Relaxed structures: Fm-3m PbS(110) on Ama2 Sr2SnS4(100)

3 cells of PbS(110) on 2 of Sr2SnS4(100), with [1-1-2] along [001]; the film is strained by +0.3% and −0.1% in the plane and −0.1% along its normal. The learned potential PET-MAD placed the film on the substrate, for up to three pairs of terminations. DFT then relaxed up to 6 Å on each side of the interface, with the rest of the substrate held and the rest of the film rigid, and the same atoms of each slab alone.

The interface (33 Pb, 65 S, 8 Sn and 16 Sr atoms), relaxed in r2SCAN+rVV10:
122
Lattice="4.1895 5.9473 0 -8.4424 5.9473 0 0 0 56" pbc="T T F"
Sr -4.183 11.736 6.865
S 1.395 6.453 7.041
S -5.47 6.173 7.155
S -2.026 7.355 8.698
Sn -4.41 7.521 8.838
S -2.569 4.146 8.931
S 0.215 1.629 8.982
Sn -2.212 1.814 8.959
S -4.806 9.914 8.967
Sr 0.517 4.479 9.11
Sr -5.493 4.103 9.365
S -5.092 6.593 10.972
S 1.192 6.664 10.965
Sr 0.012 0.019 11.437
Sr -2.135 6.019 11.401
S -0.506 3.337 11.997
S -2.632 9.284 11.997
Sr -2.451 2.074 13.947
Sn -5.993 4.462 13.947
Sn 0.323 4.461 13.947
S -3.642 4.895 13.947
S 2.674 4.895 13.947
S -7.079 6.631 13.947
S -0.763 6.631 13.947
Sr -4.577 8.021 13.947
S -0.506 3.337 15.898
S -2.632 9.284 15.898
Sr -2.129 5.944 16.446
Sr 4.187 5.943 16.446
S -5.13 6.594 16.994
S 1.186 6.594 16.994
S 0.185 1.514 18.945
Sn -2.224 1.807 18.945
S -2.607 4.166 18.945
Sr -5.664 4.338 18.945
Sr 0.652 4.338 18.945
S -1.941 7.461 18.945
Sn -4.35 7.754 18.945
S -4.733 10.113 18.945
S -5.145 6.588 20.893
S 1.204 6.575 20.886
Sr -2.142 5.931 21.44
Sr -8.38 5.969 21.492
S -0.465 3.346 21.882
S -2.628 9.338 21.963
Sr -4.728 8.031 23.633
Sr -2.409 1.984 23.666
Sn 0.303 4.448 23.881
S -3.741 4.881 23.949
S -0.727 6.639 23.889
Sn -6.106 4.479 24.007
S 2.626 4.858 24.033
S -7.169 6.602 24.168
S -0.852 3.341 25.699
S -2.642 8.924 25.77
Sr -2.158 5.995 26.293
Pb -4.219 3.288 28.117
S -0.014 6.538 28.239
Pb -4.168 9.504 28.175
S -4.149 6.634 28.295
S 0.125 0.584 28.373
Pb 0.226 3.298 28.353
S -2.069 3.51 30.004
S -2.022 9.464 29.981
Pb -6.222 6.471 30.22
Pb -2.077 6.465 30.225
Pb 2.225 6.467 30.222
S 2.271 3.514 30.425
S 0.072 0.671 32.444
Pb 0.132 3.519 32.421
Pb -4.154 9.443 32.444
Pb -4.088 3.492 32.471
S -4.115 6.599 32.504
S 0.089 6.625 32.48
S -2.002 3.572 34.488
S 2.208 3.572 34.488
Pb -6.223 6.546 34.488
Pb -2.013 6.546 34.488
Pb 2.198 6.546 34.488
S -2.023 9.519 34.488
S 0.114 0.598 36.588
Pb -4.107 3.572 36.588
Pb 0.103 3.572 36.588
S -4.118 6.546 36.588
S 0.093 6.546 36.588
Pb -4.128 9.519 36.588
S -2.002 3.572 38.688
S 2.208 3.572 38.688
Pb -6.223 6.546 38.688
Pb -2.013 6.546 38.688
Pb 2.198 6.546 38.688
S -2.023 9.519 38.688
S 0.114 0.598 40.788
Pb -4.107 3.572 40.788
Pb 0.103 3.572 40.788
S -4.118 6.546 40.788
S 0.093 6.546 40.788
Pb -4.128 9.519 40.788
S -2.002 3.572 42.889
S 2.208 3.572 42.889
Pb -6.223 6.546 42.889
Pb -2.013 6.546 42.889
Pb 2.198 6.546 42.889
S -2.023 9.519 42.889
S 0.113 0.705 44.882
Pb -4.103 3.491 44.908
Pb 0.108 3.491 44.908
S -4.119 6.652 44.882
S 0.092 6.652 44.882
Pb -4.124 9.438 44.908
Pb -6.223 6.49 47.205
Pb -2.012 6.49 47.205
Pb 2.199 6.49 47.205
S -2.005 3.477 47.286
S 2.205 3.476 47.286
S -2.026 9.424 47.286
S 0.116 0.4 49.042
S -4.116 6.347 49.042
S 0.095 6.347 49.042
Pb -4.111 3.679 49.128
Pb 0.1 3.679 49.128
Pb -4.132 9.626 49.128

The strained slab of Fm-3m PbS(110) alone (33 Pb and 33 S atoms), relaxed in r2SCAN+rVV10:
66
Lattice="4.1895 5.9473 0 -8.4424 5.9473 0 0 0 34.56" pbc="T T F"
S 0.108 0.649 6.931
Pb -4.108 3.318 6.865
Pb 0.103 3.316 6.867
S -4.125 6.596 6.929
S 0.086 6.598 6.93
Pb -4.129 9.263 6.866
S -2.004 3.509 8.698
S 2.207 3.51 8.698
S -2.024 9.457 8.697
Pb -6.227 6.455 8.763
Pb -2.018 6.454 8.763
Pb 2.193 6.455 8.763
S 0.109 0.71 11.087
Pb -4.111 3.47 11.062
Pb 0.1 3.47 11.062
S -4.122 6.658 11.088
S 0.088 6.657 11.087
Pb -4.131 9.417 11.062
S -2.006 3.563 13.079
S 2.205 3.563 13.079
Pb -6.227 6.536 13.079
Pb -2.016 6.536 13.079
Pb 2.194 6.536 13.079
S -2.027 9.51 13.079
S 0.11 0.589 15.179
Pb -4.111 3.563 15.179
Pb 0.099 3.563 15.179
S -4.122 6.536 15.179
S 0.089 6.536 15.179
Pb -4.132 9.51 15.179
S -2.006 3.563 17.279
S 2.205 3.563 17.279
Pb -6.227 6.536 17.279
Pb -2.016 6.536 17.279
Pb 2.194 6.536 17.279
S -2.027 9.51 17.279
S 0.11 0.589 19.379
Pb -4.111 3.563 19.379
Pb 0.099 3.563 19.379
S -4.122 6.536 19.379
S 0.089 6.536 19.379
Pb -4.132 9.51 19.379
S -2.006 3.563 21.479
S 2.205 3.563 21.479
Pb -6.227 6.536 21.479
Pb -2.016 6.536 21.479
Pb 2.194 6.536 21.479
S -2.027 9.51 21.479
S 0.109 0.696 23.472
Pb -4.107 3.482 23.499
Pb 0.104 3.482 23.499
S -4.122 6.643 23.472
S 0.088 6.643 23.472
Pb -4.128 9.429 23.499
Pb -6.226 6.481 25.796
Pb -2.016 6.481 25.796
Pb 2.195 6.481 25.796
S -2.009 3.467 25.877
S 2.202 3.467 25.877
S -2.03 9.415 25.877
S 0.112 0.391 27.633
S -4.12 6.338 27.633
S 0.091 6.338 27.633
Pb -4.114 3.67 27.719
Pb 0.096 3.67 27.719
Pb -4.136 9.617 27.719
